Computed properties of LuTa2Ru3 (P4/mmm)

LuTa2Ru3 was modelled from LaTa2Ru3 (P4/mmm; itself a constructed crystal) by replacing La by Lu.

Structure relaxed by r2SCAN in our DFT code. Relaxed separately: PBEsol (our DFT code).

Computing times, on virtual CPUs of a shared AMD EPYC server
Method | k-points | One run
r2SCAN (our DFT code) | 12×12×4 | 61 s on 1 CPU
PBEsol (our DFT code) | 12×12×4 | 34 s on 1 CPU
LAK (VASP) | 12×12×4 | not given
OFR2 (VASP) | 12×12×4 | not given
HSE06 (our DFT code) | 10×10×3 | 46 s on 4 CPUs
HISS (our DFT code) | 10×10×3 | 54 s on 4 CPUs
One run is the wall time to compute the 6-atom cell from scratch, at fixed geometry with those k-points, plus any analysis of its bands, orbitals and charges, which differs between methods.

The plasma energy is the unscreened one, from the bands' slopes on the Fermi surface, which was sampled on a fine grid of its own, and not on the k-mesh. It is not the plasmon's energy, which is shifted by transitions between bands. Among metals that have been measured, Drude fits to optical data mostly come within 10% of such values for simple and noble metals. They are up to about 40% lower for transition metals and their compounds, and lower still for strongly correlated ones. The mean over directions is a root mean square, and can be far from the value in any one direction: here the values in the basal plane and along c differ by a factor of up to 1.6. Spin-orbit coupling can matter with Ta: in tests on metals with 5d elements, it lowered the plasma energy by 5% typically and 17% at most. The resistivity is only the part that phonons cause in a perfect, ordered crystal, by the Boltzmann equation with harmonic phonons and no thermal expansion. In tests, half of 74 compounds measured 1.1 to 2 times r2SCAN's value, or 1.2 to 2.1 times PBEsol's, in part from their defects. A quarter measured more, carbides often several times as much, and a few about a third less than was computed. Spin-orbit coupling is left out, and can matter with Ta: in tests with Ta, W, Re, Ir and Pt, leaving it out put the resistivity 4 to 36% low. The mean over directions is the inverse of the mean conductivity, and is near a polycrystal's value.

Tetragonal, P4/mmm (No. 123), with a = 3.187 Å, c = 9.753 Å
Ru 1d (1/2, 1/2, 1/2), 2h (1/2, 1/2, 0.187)
Lu 1a (0, 0, 0)
Ta 2g (0, 0, 0.338)

Property | Method and value
Formation energy (eV/atom) | r2SCAN gives −0.508, PBEsol gives −0.422
Volume per atom (Å³) | r2SCAN gives 16.51, PBEsol gives 16.22
Resistivity from phonons at 300 K (mean over directions), in μΩ cm | PBEsol gives 56.9
Drude plasma energy (mean over directions), in eV | r2SCAN gives 3.85, PBEsol gives 3.91

It has no band gap in r2SCAN, and the states at the Fermi level are mainly Ru d and Ta d. It has none in HSE06 or HISS either.

At 0 K, r2SCAN finds an imaginary vibration in a supercell of 192 atoms, which may only come from too few k-points, though PBEsol finds no imaginary vibration in a supercell of 192 atoms.